Relaxed structures from a DFT study of S on N's site at the extrinsic stacking fault on (0001) in GaN (P63mc)

They can include metastable forms and reference structures, such as a clean host or a free molecule. Learned potentials proposed many of the starting structures, and made any amorphous part.

A guest at one site (Ga132N131S, charge +1), relaxed in r2SCAN:
264
Lattice="9.551 -5.5143 0 0 11.0286 0 0 0 28.5262" pbc="T T T"
N 7.956 -2.755 1.937
N 3.184 -0.002 1.943
N 6.37 -0.002 1.934
N 9.548 0.001 1.937
N 1.591 2.758 1.943
N 4.777 2.758 1.943
N 7.962 2.759 1.937
N 3.184 5.517 1.934
N 6.371 5.516 1.937
N 9.549 5.512 1.934
N 1.592 8.268 1.937
N 4.776 8.268 1.937
Ga 6.368 -3.676 2.571
Ga 9.544 -3.68 2.56
Ga 4.782 -0.924 2.56
Ga 7.96 -0.919 2.571
Ga 3.184 1.838 2.568
Ga 6.375 1.834 2.56
Ga 1.591 4.603 2.56
Ga 4.776 4.603 2.56
Ga 7.959 4.595 2.571
Ga 0 7.352 2.571
Ga 3.184 7.352 2.571
Ga 1.585 10.105 2.56
N 6.367 -3.676 4.529
N 9.537 -3.682 4.516
N 4.787 -0.929 4.516
N 7.958 -0.919 4.531
N 3.184 1.838 4.54
N 6.381 1.832 4.516
N 1.59 4.61 4.516
N 4.778 4.61 4.516
N 7.96 4.595 4.531
N 0 7.352 4.529
N 3.184 7.351 4.531
N 1.58 10.1 4.516
Ga 3.184 -0.034 5.109
Ga 1.562 2.774 5.109
Ga 4.805 2.774 5.109
Ga 7.954 -2.755 5.161
Ga 0 0 5.162
Ga 6.368 0 5.162
Ga 9.547 0.003 5.161
Ga 7.965 2.759 5.161
Ga 3.184 5.514 5.162
Ga 6.372 5.518 5.161
Ga 1.591 8.265 5.161
Ga 4.777 8.265 5.161
N 7.956 -2.753 7.121
N 0.008 0.004 7.128
N 3.184 -0.037 7.07
N 6.36 0.004 7.128
N 9.546 0.001 7.121
N 1.56 2.775 7.07
N 4.807 2.775 7.07
N 7.963 2.761 7.121
N 3.184 5.505 7.128
N 6.373 5.515 7.121
N 1.594 8.266 7.121
N 4.774 8.266 7.121
Ga 3.184 1.838 7.431
Ga 6.368 -3.677 7.753
Ga 9.543 -3.672 7.754
Ga 4.776 -0.929 7.754
Ga 7.955 -0.917 7.759
Ga 6.376 1.842 7.754
Ga 1.584 4.6 7.754
Ga 4.784 4.6 7.754
Ga 7.964 4.597 7.759
Ga 3.184 7.347 7.759
Ga 0 7.352 7.753
Ga 1.592 10.1 7.754
N 6.368 -3.676 9.71
N 9.499 -3.67 9.72
N 4.796 -0.968 9.72
N 7.948 -0.913 9.718
S 3.184 1.838 9.707
N 6.42 1.844 9.72
N 1.56 4.637 9.72
N 4.807 4.637 9.72
N 7.971 4.602 9.718
N 3.184 7.338 9.718
N 0 7.352 9.71
N 1.572 10.061 9.72
Ga 7.915 -2.741 10.37
Ga 0.004 0.002 10.369
Ga 6.364 0.002 10.369
Ga 9.515 0.03 10.37
Ga 8.004 2.773 10.37
Ga 3.184 5.509 10.369
Ga 6.404 5.545 10.37
Ga 1.584 8.224 10.37
Ga 4.784 8.224 10.37
Ga 3.184 -0.276 10.473
Ga 1.353 2.895 10.473
Ga 5.015 2.895 10.473
N 7.951 -2.75 12.322
N 0.005 0.003 12.317
N 6.363 0.003 12.317
N 9.541 0.003 12.322
N 7.968 2.764 12.322
N 3.184 5.508 12.317
N 6.378 5.517 12.322
N 1.594 8.261 12.322
N 4.774 8.261 12.322
N 3.184 -0.033 12.371
N 1.564 2.773 12.371
N 4.804 2.773 12.371
Ga 7.966 -4.588 12.975
Ga 6.358 -1.837 12.975
Ga 9.516 -1.818 13.016
Ga 1.584 0.914 12.985
Ga 4.783 0.914 12.985
Ga 7.953 0.926 12.975
Ga 3.184 3.685 12.985
Ga 6.403 3.696 13.016
Ga 1.588 6.424 12.975
Ga 4.779 6.424 12.975
Ga 3.184 9.15 13.016
Ga 0.01 9.192 12.975
N 7.963 -4.593 14.92
N 6.364 -1.837 14.92
N 9.541 -1.833 14.945
N 1.592 0.919 14.926
N 4.776 0.919 14.926
N 7.956 0.921 14.92
N 3.184 3.676 14.926
N 6.378 3.682 14.945
N 1.592 6.429 14.92
N 4.776 6.429 14.92
N 0.004 9.192 14.92
N 3.184 9.179 14.945
Ga 6.368 -3.676 15.569
Ga 1.592 -0.92 15.579
Ga 4.776 -0.92 15.579
Ga 7.949 -0.913 15.582
Ga 0 1.838 15.579
Ga 3.184 1.838 15.576
Ga 6.368 1.838 15.579
Ga 1.591 4.595 15.579
Ga 4.777 4.595 15.579
Ga 7.97 4.601 15.582
Ga 3.184 7.34 15.582
Ga 0 7.352 15.569
N 6.368 -3.676 17.514
N 1.592 -0.919 17.521
N 4.776 -0.919 17.521
N 7.956 -0.917 17.522
N 0.001 1.838 17.521
N 3.184 1.838 17.519
N 6.368 1.838 17.521
N 1.592 4.595 17.521
N 4.776 4.595 17.521
N 7.963 4.597 17.522
N 3.184 7.348 17.522
N 0 7.352 17.514
Ga 4.776 -2.758 18.167
Ga 7.959 -2.757 18.167
Ga 0.002 0.001 18.172
Ga 3.184 0 18.169
Ga 6.366 0.001 18.172
Ga 1.592 2.757 18.169
Ga 4.776 2.757 18.169
Ga 7.961 2.757 18.167
Ga 0 5.515 18.167
Ga 3.184 5.512 18.172
Ga 6.369 5.515 18.167
Ga 1.592 8.27 18.167
N 4.776 -2.758 20.111
N 7.959 -2.757 20.111
N 0.001 0 20.114
N 3.184 0 20.112
N 6.367 0 20.114
N 1.592 2.757 20.112
N 4.776 2.757 20.112
N 7.96 2.757 20.111
N 0 5.514 20.111
N 3.184 5.513 20.114
N 6.368 5.514 20.111
N 1.592 8.271 20.111
Ga 6.368 -3.676 20.754
Ga 1.593 -0.92 20.755
Ga 4.776 -0.92 20.755
Ga 7.96 -0.919 20.754
Ga 0 1.838 20.755
Ga 3.184 1.838 20.755
Ga 6.368 1.838 20.755
Ga 1.592 4.595 20.755
Ga 4.776 4.595 20.755
Ga 7.96 4.595 20.754
Ga 0 7.352 20.754
Ga 3.184 7.352 20.754
N 6.368 -3.676 22.7
N 1.593 -0.919 22.701
N 4.776 -0.919 22.701
N 7.96 -0.919 22.7
N 0.001 1.838 22.701
N 3.184 1.838 22.701
N 6.368 1.838 22.701
N 1.592 4.595 22.701
N 4.776 4.595 22.701
N 7.96 4.595 22.7
N 0 7.352 22.7
N 3.184 7.352 22.7
Ga 4.776 -2.757 23.339
Ga 7.96 -2.757 23.339
Ga 0.001 0 23.34
Ga 3.184 0 23.34
Ga 6.368 0 23.34
Ga 1.592 2.757 23.34
Ga 4.776 2.757 23.34
Ga 7.96 2.757 23.339
Ga 0 5.514 23.339
Ga 3.184 5.514 23.34
Ga 6.368 5.514 23.339
Ga 1.592 8.271 23.339
N 4.776 -2.757 25.288
N 7.96 -2.758 25.288
N 0.001 0 25.289
N 3.184 0 25.29
N 6.367 0 25.289
N 1.593 2.757 25.29
N 4.776 2.757 25.29
N 7.959 2.757 25.288
N 0.001 5.514 25.288
N 3.184 5.514 25.289
N 6.367 5.514 25.288
N 1.592 8.272 25.288
Ga 6.368 -3.676 25.923
Ga 1.592 -0.919 25.925
Ga 4.776 -0.919 25.925
Ga 7.96 -0.919 25.923
Ga 0 1.838 25.925
Ga 3.184 1.838 25.926
Ga 6.368 1.838 25.925
Ga 1.592 4.595 25.925
Ga 4.776 4.595 25.925
Ga 7.959 4.595 25.923
Ga 0 7.352 25.923
Ga 3.184 7.352 25.923
N 6.368 -3.676 27.875
N 1.593 -0.92 27.878
N 4.775 -0.92 27.878
N 7.96 -0.919 27.874
N 0 1.839 27.878
N 3.184 1.838 27.88
N 6.368 1.839 27.878
N 1.591 4.595 27.878
N 4.776 4.595 27.878
N 7.959 4.595 27.874
N 0 7.352 27.875
N 3.184 7.352 27.874
Ga 7.958 -2.756 28.508
Ga 3.184 -0.001 28.511
Ga 6.369 -0.001 28.506
Ga 9.55 0.001 28.508
Ga 1.592 2.757 28.511
Ga 4.776 2.757 28.511
Ga 7.961 2.758 28.508
Ga 3.184 5.515 28.506
Ga 6.369 5.515 28.508
Ga 9.55 5.513 28.506
Ga 1.592 8.269 28.508
Ga 4.776 8.269 28.508

A guest at one site (Ga132N131S, charge +1), relaxed in r2SCAN:
264
Lattice="9.551 -5.5143 0 0 11.0286 0 0 0 28.5262" pbc="T T T"
N 4.787 -2.764 1.943
N 7.937 -2.71 1.94
S 0 -0.001 1.914
N 3.236 -0.005 1.94
N 6.368 -0.001 1.929
N 4.765 2.75 1.943
N 7.929 2.713 1.94
N 1.614 2.804 1.94
N 0 5.526 1.943
N 3.184 5.514 1.929
N 6.315 5.509 1.94
N 1.622 8.228 1.94
Ga 6.372 -3.679 2.598
Ga 4.821 -0.933 2.592
Ga 7.948 -0.875 2.592
Ga 3.18 1.835 2.598
Ga 6.334 1.805 2.592
Ga 1.604 4.64 2.592
Ga 4.731 4.582 2.592
Ga 3.218 7.319 2.592
Ga 0 7.356 2.598
Ga 1.831 -1.058 2.689
Ga 0 2.113 2.689
Ga 7.721 4.457 2.69
N 6.372 -3.679 4.546
N 4.782 -0.922 4.542
N 7.959 -0.914 4.542
N 3.181 1.835 4.546
N 6.364 1.834 4.542
N 1.593 4.6 4.542
N 4.771 4.593 4.542
N 3.189 7.348 4.542
N 0.001 7.356 4.546
N 1.619 -0.935 4.585
N 0.001 1.869 4.585
N 7.933 4.579 4.585
Ga 4.776 -2.758 5.197
Ga 7.941 -2.742 5.222
Ga 0.001 -0.001 5.18
Ga 3.207 0.008 5.222
Ga 6.368 -0.001 5.203
Ga 7.956 2.733 5.222
Ga 1.611 2.772 5.222
Ga 4.776 2.756 5.197
Ga 0.001 5.514 5.197
Ga 3.184 5.514 5.203
Ga 6.345 5.522 5.222
Ga 1.596 8.247 5.222
N 4.776 -2.757 7.141
N 0.001 0 7.124
N 6.368 0 7.143
N 4.777 2.757 7.141
N 0.001 5.513 7.141
N 3.185 5.514 7.143
N 7.955 -2.754 7.154
N 3.19 0.002 7.154
N 1.598 2.76 7.154
N 7.96 2.751 7.154
N 6.363 5.517 7.154
N 1.593 8.265 7.154
Ga 6.364 -3.674 7.801
Ga 1.592 -0.919 7.789
Ga 4.78 -0.922 7.798
Ga 7.961 -0.915 7.798
Ga 0.001 1.837 7.789
Ga 3.189 1.84 7.801
Ga 6.365 1.836 7.798
Ga 1.593 4.599 7.798
Ga 4.773 4.593 7.798
Ga 7.961 4.595 7.789
Ga 0.001 7.347 7.801
Ga 3.188 7.35 7.798
N 6.368 -3.676 9.74
N 1.592 -0.918 9.731
N 4.778 -0.92 9.738
N 7.961 -0.918 9.738
N 0.001 1.837 9.731
N 3.186 1.839 9.74
N 6.367 1.838 9.738
N 1.593 4.597 9.738
N 4.776 4.594 9.738
N 7.961 4.596 9.731
N 0.001 7.351 9.74
N 3.186 7.352 9.738
Ga 4.777 -2.757 10.385
Ga 7.961 -2.757 10.38
Ga 0.001 0 10.379
Ga 3.184 -0.001 10.38
Ga 6.369 0 10.383
Ga 1.592 2.757 10.38
Ga 4.777 2.757 10.385
Ga 7.96 2.758 10.38
Ga 0.001 5.514 10.385
Ga 3.185 5.514 10.383
Ga 6.369 5.514 10.38
Ga 1.594 8.272 10.38
N 4.777 -2.757 12.329
N 7.961 -2.757 12.326
N 0.001 0 12.324
N 3.184 0 12.326
N 6.369 0 12.328
N 1.592 2.757 12.326
N 4.777 2.757 12.329
N 7.96 2.758 12.326
N 0.001 5.514 12.329
N 3.185 5.514 12.328
N 6.369 5.514 12.326
N 1.593 8.272 12.326
Ga 7.961 -4.595 12.969
Ga 3.185 -1.838 12.971
Ga 6.369 -1.838 12.97
Ga 1.593 0.919 12.969
Ga 4.776 0.919 12.97
Ga 7.96 0.92 12.97
Ga 0.001 3.676 12.971
Ga 3.184 3.676 12.97
Ga 6.369 3.676 12.971
Ga 1.593 6.434 12.971
Ga 4.777 6.433 12.97
Ga 0.001 9.191 12.969
N 7.96 -4.595 14.918
N 3.184 -1.838 14.919
N 6.369 -1.838 14.919
N 1.593 0.919 14.918
N 4.776 0.919 14.919
N 7.96 0.919 14.919
N 0.001 3.676 14.919
N 3.184 3.676 14.919
N 6.369 3.676 14.919
N 1.593 6.434 14.919
N 4.777 6.433 14.919
N 0.001 9.191 14.918
Ga 6.369 -3.676 15.558
Ga 1.593 -0.919 15.558
Ga 4.776 -0.919 15.558
Ga 7.96 -0.919 15.558
Ga 0.001 1.838 15.558
Ga 3.184 1.838 15.558
Ga 6.368 1.838 15.558
Ga 1.593 4.595 15.558
Ga 4.777 4.595 15.558
Ga 7.96 4.595 15.558
Ga 0.001 7.353 15.558
Ga 3.185 7.353 15.558
N 6.369 -3.677 17.51
N 1.592 -0.919 17.51
N 4.776 -0.919 17.509
N 7.96 -0.919 17.509
N 0.001 1.838 17.51
N 3.184 1.838 17.51
N 6.368 1.838 17.509
N 1.593 4.595 17.509
N 4.776 4.595 17.509
N 7.96 4.595 17.51
N 0.001 7.353 17.51
N 3.184 7.352 17.509
Ga 4.776 -2.757 18.146
Ga 7.96 -2.757 18.148
Ga 0.001 0 18.149
Ga 3.184 0 18.148
Ga 6.368 0 18.146
Ga 1.592 2.757 18.148
Ga 4.776 2.757 18.146
Ga 7.96 2.757 18.148
Ga 0.001 5.514 18.146
Ga 3.184 5.514 18.146
Ga 6.368 5.514 18.148
Ga 1.593 8.272 18.148
N 4.776 -2.757 20.097
N 7.96 -2.757 20.1
N 0 0 20.102
N 3.184 -0.001 20.1
N 6.368 0 20.097
N 1.592 2.757 20.1
N 4.776 2.757 20.097
N 7.959 2.757 20.1
N 0 5.514 20.097
N 3.184 5.514 20.097
N 6.368 5.513 20.1
N 1.593 8.272 20.1
Ga 6.367 -3.676 20.728
Ga 1.593 -0.919 20.733
Ga 4.778 -0.92 20.73
Ga 7.96 -0.917 20.73
Ga 0 1.838 20.733
Ga 3.185 1.839 20.728
Ga 6.366 1.837 20.73
Ga 1.592 4.597 20.73
Ga 4.774 4.594 20.73
Ga 7.959 4.595 20.733
Ga 0 7.351 20.728
Ga 3.186 7.351 20.73
N 6.365 -3.675 22.682
N 1.593 -0.92 22.692
N 4.779 -0.921 22.685
N 7.959 -0.916 22.685
N 0 1.839 22.692
N 3.187 1.839 22.682
N 6.364 1.836 22.685
N 1.592 4.599 22.685
N 4.772 4.593 22.685
N 7.958 4.594 22.692
N 0 7.349 22.682
N 3.187 7.35 22.685
Ga 4.775 -2.757 23.319
Ga 7.953 -2.753 23.308
Ga 0 0 23.316
Ga 3.191 0.003 23.308
Ga 6.367 0 23.319
Ga 7.959 2.749 23.308
Ga 1.599 2.762 23.308
Ga 4.776 2.757 23.319
Ga 0 5.514 23.319
Ga 3.184 5.514 23.319
Ga 6.36 5.517 23.308
Ga 1.593 8.263 23.308
N 4.776 -2.758 25.278
N 7.947 -2.748 25.264
N 0 0 25.289
N 3.198 0.005 25.264
N 6.367 0 25.277
N 7.957 2.741 25.264
N 1.604 2.766 25.264
N 4.775 2.756 25.278
N 0 5.515 25.278
N 3.184 5.514 25.277
N 6.353 5.52 25.264
N 1.594 8.255 25.264
Ga 6.367 -3.676 25.91
Ga 1.623 -0.937 25.855
Ga 4.781 -0.922 25.909
Ga 7.959 -0.914 25.909
Ga 3.184 1.838 25.91
Ga 6.363 1.834 25.909
Ga 0 1.873 25.855
Ga 1.593 4.601 25.909
Ga 4.77 4.592 25.909
Ga 7.929 4.577 25.855
Ga 3.188 7.348 25.909
Ga 0 7.351 25.91
N 1.625 -0.939 27.815
N 0 1.876 27.815
N 7.926 4.576 27.815
N 6.374 -3.681 27.875
N 4.779 -0.924 27.869
N 7.961 -0.914 27.869
N 3.177 1.834 27.875
N 6.362 1.837 27.869
N 1.59 4.6 27.869
N 4.772 4.59 27.869
N 0 7.359 27.875
N 3.19 7.351 27.869
Ga 0 -0.001 28.168
Ga 4.78 -2.76 28.51
Ga 7.958 -2.748 28.501
Ga 3.192 -0.004 28.501
Ga 6.367 -0.001 28.499
Ga 1.593 2.766 28.501
Ga 4.771 2.754 28.51
Ga 7.952 2.751 28.501
Ga 0 5.518 28.51
Ga 3.184 5.514 28.5
Ga 6.359 5.51 28.501
Ga 1.6 8.265 28.501

A guest at one site (Ga132N131S, charge +1), relaxed in r2SCAN:
264
Lattice="9.551 -5.5143 0 0 11.0286 0 0 0 28.5262" pbc="T T T"
Ga 7.914 -2.745 0
Ga 0.004 0.002 0.006
Ga 6.363 0.002 0.006
Ga 9.517 0.032 0
Ga 8.004 2.769 0
Ga 3.184 5.509 0.006
Ga 6.401 5.546 0
Ga 1.58 8.226 0
Ga 4.787 8.225 0
Ga 3.184 -0.276 0.097
Ga 1.353 2.895 0.097
Ga 5.014 2.894 0.097
N 7.955 -2.756 1.95
N 9.548 0.003 1.95
N 7.966 2.759 1.95
N 6.373 5.518 1.95
N 1.592 8.266 1.95
N 4.777 8.265 1.95
N 0.004 0.002 1.954
N 3.185 -0.031 1.993
N 6.365 0.002 1.954
N 1.566 2.772 1.992
N 4.803 2.772 1.993
N 3.185 5.51 1.954
Ga 6.368 -3.677 2.61
Ga 9.529 -3.685 2.629
Ga 4.795 -0.935 2.629
Ga 7.96 -0.919 2.605
Ga 3.185 1.838 2.587
Ga 6.391 1.829 2.629
Ga 1.589 4.619 2.629
Ga 4.78 4.619 2.629
Ga 7.96 4.595 2.605
Ga 0.001 7.352 2.61
Ga 3.185 7.352 2.605
Ga 1.574 10.094 2.629
N 7.962 -0.92 4.548
N 3.185 1.838 4.532
N 7.96 4.595 4.548
N 3.185 7.353 4.548
N 6.369 -3.676 4.551
N 9.547 -3.679 4.562
N 4.782 -0.922 4.562
N 6.374 1.835 4.562
N 1.593 4.601 4.562
N 4.777 4.601 4.562
N 0.002 7.352 4.551
N 1.588 10.106 4.562
Ga 7.957 -2.755 5.205
Ga 3.185 0.001 5.196
Ga 6.373 -0.003 5.209
Ga 9.549 0.002 5.205
Ga 1.594 2.757 5.196
Ga 4.777 2.757 5.196
Ga 7.964 2.759 5.205
Ga 3.185 5.519 5.209
Ga 6.373 5.516 5.205
Ga 9.548 5.512 5.209
Ga 1.594 8.267 5.205
Ga 4.777 8.267 5.205
N 4.777 -2.758 7.145
N 7.96 -2.756 7.145
N 0.001 0 7.147
N 3.185 0.001 7.138
N 6.37 0 7.147
N 1.594 2.757 7.138
N 4.776 2.757 7.138
N 7.962 2.758 7.145
N 0 5.515 7.145
N 3.185 5.516 7.147
N 6.37 5.515 7.145
N 1.594 8.27 7.145
Ga 6.369 -3.676 7.792
Ga 1.594 -0.919 7.789
Ga 4.776 -0.919 7.789
Ga 7.961 -0.919 7.794
Ga 0.002 1.839 7.789
Ga 3.185 1.838 7.788
Ga 6.369 1.839 7.789
Ga 1.593 4.595 7.789
Ga 4.778 4.595 7.789
Ga 7.961 4.595 7.794
Ga 0.002 7.353 7.792
Ga 3.185 7.353 7.794
N 6.369 -3.676 9.735
N 1.594 -0.918 9.733
N 4.776 -0.919 9.733
N 7.96 -0.919 9.736
N 0.002 1.839 9.733
N 3.185 1.839 9.732
N 6.368 1.839 9.733
N 1.593 4.595 9.733
N 4.777 4.595 9.733
N 7.96 4.596 9.736
N 0.001 7.353 9.735
N 3.185 7.353 9.736
Ga 4.777 -2.756 10.375
Ga 7.961 -2.757 10.375
Ga 0.002 0.001 10.374
Ga 3.185 0.001 10.374
Ga 6.368 0.001 10.374
Ga 1.593 2.757 10.374
Ga 4.776 2.757 10.374
Ga 7.96 2.757 10.375
Ga 0.002 5.515 10.375
Ga 3.185 5.514 10.374
Ga 6.368 5.515 10.375
Ga 1.593 8.272 10.375
N 4.776 -2.756 12.323
N 7.96 -2.757 12.323
N 0.001 0.001 12.323
N 3.184 0.001 12.323
N 6.367 0.001 12.323
N 1.593 2.758 12.323
N 4.776 2.758 12.323
N 7.959 2.758 12.323
N 0 5.515 12.323
N 3.184 5.514 12.323
N 6.368 5.515 12.323
N 1.592 8.272 12.323
Ga 7.96 -4.595 12.963
Ga 3.184 -1.837 12.963
Ga 6.367 -1.837 12.963
Ga 1.592 0.92 12.963
Ga 4.776 0.92 12.963
Ga 7.959 0.92 12.963
Ga 0.001 3.677 12.963
Ga 3.184 3.677 12.963
Ga 6.367 3.677 12.963
Ga 1.592 6.434 12.963
Ga 4.776 6.434 12.963
Ga 0 9.191 12.963
N 7.959 -4.594 14.914
N 3.183 -1.837 14.914
N 6.366 -1.837 14.914
N 1.592 0.92 14.915
N 4.775 0.92 14.915
N 7.958 0.92 14.914
N 0 3.677 14.914
N 3.183 3.676 14.915
N 6.367 3.677 14.914
N 1.591 6.433 14.914
N 4.775 6.433 14.914
N 0 9.191 14.914
Ga 6.367 -3.676 15.549
Ga 7.959 -0.919 15.549
Ga 7.958 4.596 15.549
Ga -0.001 7.353 15.549
Ga 3.183 7.353 15.549
Ga 1.592 -0.919 15.551
Ga 4.775 -0.919 15.551
Ga -0.001 1.839 15.551
Ga 3.183 1.839 15.552
Ga 6.367 1.839 15.551
Ga 1.591 4.596 15.551
Ga 4.775 4.595 15.551
N 6.366 -3.676 17.503
N 9.549 -3.675 17.505
N 1.591 -0.919 17.506
N 4.774 -0.919 17.506
N 7.958 -0.919 17.502
N 3.182 1.838 17.508
N 6.366 1.839 17.506
N 9.55 1.838 17.503
N 1.59 4.595 17.505
N 4.775 4.595 17.506
N 7.958 4.596 17.502
N 3.182 7.353 17.502
Ga 7.956 -2.756 18.138
Ga 3.182 0 18.141
Ga 6.367 0 18.136
Ga 9.548 0.001 18.138
Ga 1.59 2.758 18.141
Ga 4.774 2.758 18.141
Ga 7.959 2.759 18.138
Ga 3.182 5.516 18.136
Ga 6.368 5.515 18.138
Ga 9.548 5.514 18.136
Ga 1.591 8.27 18.138
Ga 4.774 8.27 18.138
N 7.954 -2.755 20.092
N 3.182 -0.001 20.1
N 6.368 -0.002 20.089
N 9.546 0.002 20.092
N 1.589 2.758 20.1
N 4.775 2.758 20.1
N 7.961 2.759 20.092
N 3.182 5.518 20.089
N 6.369 5.516 20.092
N 9.546 5.513 20.089
N 1.59 8.268 20.092
N 4.774 8.268 20.092
Ga 6.366 -3.676 20.727
Ga 9.542 -3.68 20.716
Ga 4.781 -0.924 20.716
Ga 7.958 -0.919 20.727
Ga 3.182 1.838 20.724
Ga 6.373 1.835 20.716
Ga 9.549 1.838 20.727
Ga 1.589 4.604 20.716
Ga 4.775 4.604 20.716
Ga 7.957 4.595 20.727
Ga 3.182 7.353 20.727
Ga 1.583 10.105 20.716
N 9.535 -3.682 22.671
N 4.786 -0.929 22.671
N 7.957 -0.919 22.686
N 3.182 1.838 22.697
N 6.38 1.832 22.671
N 9.549 1.838 22.685
N 1.588 4.611 22.671
N 4.776 4.611 22.671
N 7.958 4.595 22.686
N 3.182 7.351 22.686
N 6.366 7.352 22.685
N 1.578 10.1 22.671
Ga 7.952 -2.755 23.317
Ga 3.182 -0.036 23.263
Ga 6.366 -0.001 23.317
Ga 9.545 0.003 23.317
Ga 1.559 2.775 23.263
Ga 4.805 2.775 23.263
Ga 7.963 2.759 23.317
Ga 3.182 5.515 23.317
Ga 6.37 5.518 23.317
Ga 9.549 5.514 23.317
Ga 1.589 8.265 23.317
Ga 4.775 8.265 23.317
N 3.182 -0.039 25.223
N 1.558 2.776 25.223
N 4.807 2.776 25.223
N 7.954 -2.753 25.276
N 0.005 0.003 25.283
N 6.359 0.003 25.283
N 9.544 0 25.276
N 7.962 2.761 25.276
N 3.182 5.506 25.283
N 6.372 5.515 25.276
N 1.593 8.266 25.276
N 4.772 8.266 25.276
Ga 3.182 1.838 25.576
Ga 9.541 -3.673 25.909
Ga 4.775 -0.929 25.909
Ga 7.954 -0.917 25.917
Ga 6.375 1.841 25.909
Ga 9.55 1.838 25.907
Ga 1.583 4.6 25.909
Ga 4.782 4.6 25.909
Ga 7.962 4.597 25.917
Ga 3.183 7.347 25.917
Ga 6.366 7.352 25.907
Ga 1.59 10.1 25.909
S 3.183 1.837 27.848
N 6.367 -3.677 27.862
N 9.499 -3.672 27.874
N 4.797 -0.967 27.874
N 7.948 -0.913 27.877
N 6.42 1.842 27.874
N 1.561 4.638 27.874
N 4.806 4.638 27.874
N 7.97 4.601 27.877
N 3.183 7.339 27.877
N 0 7.352 27.862
N 1.57 10.061 27.874
